Relaxed structures: I4/mmm NbPd3(112) on Pmc21 AlInN2(010) [wurtzite (10-10)]

2 cells of NbPd3(112) on 3 of AlInN2(010), with [1-10] along [001]; the film is strained by +1.6% and −2.6% in the plane and +0.5% along its normal. The learned potential PET-MAD placed the film on the substrate, for up to three pairs of terminations. DFT then relaxed up to 6 Å on each side of the interface, with the rest of the substrate held and the rest of the film rigid, and the same atoms of each slab alone.

The interface (24 Al, 24 In, 48 N, 12 Nb and 36 Pd atoms), relaxed in r2SCAN+rVV10:
144
Lattice="0 5.3682 0 -9.8641 0 0 0 0 48" pbc="T T F"
N -6.577 3.134 6.68
N -3.288 3.134 6.68
N 0 3.134 6.68
In -6.578 5.17 6.838
In -3.29 5.17 6.838
In -0.002 5.17 6.838
Al -8.22 2.661 7.463
Al -4.932 2.661 7.463
Al -1.644 2.661 7.463
N -8.222 0.783 7.702
N -4.934 0.783 7.702
N -1.646 0.783 7.702
N -8.221 3.475 9.228
N -4.933 3.475 9.228
N -1.645 3.475 9.228
Al -8.22 5.346 9.443
Al -4.932 5.346 9.443
Al -1.644 5.346 9.443
N -6.577 0.509 10.258
N -3.289 0.509 10.258
N -0.001 0.509 10.258
In -6.577 2.694 10.322
In -3.289 2.694 10.322
In -0.001 2.694 10.322
N -6.576 3.183 12.433
N -3.288 3.183 12.433
N 0 3.183 12.433
In -6.576 5.364 12.353
In -3.288 5.364 12.353
In 0 5.364 12.353
Al -8.22 2.673 13.296
Al -4.932 2.673 13.296
Al -1.644 2.673 13.296
N -8.22 0.796 13.449
N -4.932 0.796 13.449
N -1.644 0.796 13.449
N -8.22 3.481 14.992
N -4.932 3.481 14.992
N -1.644 3.481 14.992
Al -8.22 5.357 15.145
Al -4.932 5.357 15.145
Al -1.644 5.357 15.145
N -6.576 0.499 16.008
N -3.288 0.499 16.008
N 0 0.499 16.008
In -6.576 2.68 16.088
In -3.288 2.68 16.088
In 0 2.68 16.088
In -6.576 5.364 18.115
In -3.288 5.364 18.115
In 0 5.364 18.115
N -6.576 3.183 18.195
N -3.288 3.183 18.195
N 0 3.183 18.195
Al -8.22 2.673 19.058
Al -4.932 2.673 19.058
Al -1.644 2.673 19.058
N -8.22 0.796 19.211
N -4.932 0.796 19.211
N -1.644 0.796 19.211
N -8.22 3.481 20.755
N -4.932 3.481 20.755
N -1.644 3.481 20.755
Al -8.22 5.357 20.907
Al -4.932 5.357 20.907
Al -1.644 5.357 20.907
N -6.576 0.499 21.77
N -3.288 0.499 21.77
N 0 0.499 21.77
In -6.576 2.68 21.85
In -3.288 2.68 21.85
In 0 2.68 21.85
In -9.852 0.01 23.937
N -6.576 3.186 23.924
N -3.267 3.185 23.93
In -6.607 5.358 23.865
In -3.245 5.359 23.862
N -9.853 3.186 23.964
Al -8.192 2.689 24.824
Al -4.923 2.667 24.765
Al -1.647 2.685 24.83
N -4.929 0.798 24.872
N -1.648 0.808 25.043
N -8.194 0.815 25.062
N -4.921 3.486 26.411
N -8.158 3.531 26.485
N -1.663 3.518 26.502
Al -4.907 5.34 26.521
Al -8.119 0.018 26.782
Al -1.733 0.016 26.765
N -3.442 0.506 27.602
In -9.83 2.822 27.598
N -6.373 0.481 27.668
N -0.009 0.487 27.658
In -6.516 2.85 27.707
In -3.317 2.818 27.699
Nb -4.931 0.471 29.303
Nb -9.846 0.455 29.641
Pd -4.884 3.144 29.895
Pd -7.402 4.501 29.885
Pd -2.492 4.507 29.906
Pd -7.464 1.799 29.964
Pd -2.412 1.803 29.991
Pd -0.005 3.195 30.091
Pd -5.8 1.799 32.14
Pd -5.79 4.512 32.119
Pd -8.275 0.455 32.157
Pd -3.338 0.48 32.153
Pd -0.869 1.804 32.224
Nb -8.237 3.164 32.169
Nb -3.337 3.165 32.154
Pd -0.908 4.527 32.199
Nb -6.691 0.474 34.403
Nb -1.781 0.478 34.437
Pd -9.144 1.814 34.434
Pd -4.226 1.817 34.421
Pd -6.673 3.161 34.403
Pd -1.763 3.163 34.439
Pd -9.155 4.499 34.43
Pd -4.229 4.504 34.416
Pd -5.134 0.476 36.688
Pd -0.202 0.476 36.688
Pd -7.599 1.817 36.689
Pd -2.667 1.817 36.689
Nb -5.132 3.16 36.688
Nb -0.2 3.16 36.688
Pd -7.599 4.503 36.69
Pd -2.667 4.503 36.69
Pd -6.034 1.817 38.946
Pd -1.101 1.817 38.946
Pd -6.033 4.501 38.944
Pd -1.101 4.501 38.944
Nb -8.48 0.474 39.036
Nb -3.548 0.474 39.036
Pd -8.521 3.159 38.957
Pd -3.589 3.159 38.957
Nb -6.954 3.162 41.057
Nb -2.021 3.162 41.057
Pd -9.363 1.813 41.212
Pd -4.431 1.813 41.212
Pd -9.363 4.51 41.21
Pd -4.431 4.51 41.21
Pd -6.934 0.474 41.299
Pd -2.002 0.474 41.299

The strained slab of I4/mmm NbPd3(112) alone (12 Nb and 36 Pd atoms), relaxed in r2SCAN+rVV10:
48
Lattice="0 5.3682 0 -9.8641 0 0 0 0 25.6" pbc="T T F"
Pd -4.864 3.148 7.035
Pd -9.796 3.15 7.036
Pd -7.382 1.823 7.142
Pd -2.448 1.823 7.142
Pd -7.381 4.476 7.142
Pd -2.45 4.476 7.142
Nb -9.806 0.465 7.299
Nb -4.874 0.465 7.3
Nb -8.273 3.149 9.288
Nb -3.341 3.149 9.288
Pd -8.227 0.465 9.406
Pd -3.295 0.465 9.406
Pd -5.766 1.812 9.412
Pd -0.834 1.812 9.412
Pd -5.766 4.486 9.412
Pd -0.834 4.486 9.411
Nb -6.67 0.465 11.695
Nb -1.737 0.465 11.695
Pd -9.141 1.812 11.664
Pd -4.209 1.812 11.664
Pd -6.689 3.149 11.668
Pd -1.757 3.149 11.668
Pd -9.141 4.486 11.664
Pd -4.209 4.486 11.664
Pd -5.128 0.464 13.93
Pd -0.196 0.464 13.93
Pd -7.593 1.805 13.931
Pd -2.66 1.805 13.931
Nb -5.125 3.148 13.93
Nb -0.194 3.148 13.93
Pd -7.593 4.491 13.931
Pd -2.66 4.491 13.931
Pd -6.027 1.806 16.187
Pd -1.095 1.806 16.187
Pd -8.515 3.148 16.198
Pd -3.583 3.148 16.198
Pd -6.027 4.489 16.185
Pd -1.095 4.489 16.185
Nb -8.474 0.462 16.277
Nb -3.542 0.462 16.277
Nb -6.947 3.15 18.298
Nb -2.015 3.15 18.298
Pd -6.928 0.463 18.54
Pd -1.996 0.463 18.54
Pd -9.357 1.802 18.453
Pd -4.425 1.802 18.453
Pd -9.357 4.499 18.451
Pd -4.425 4.499 18.451
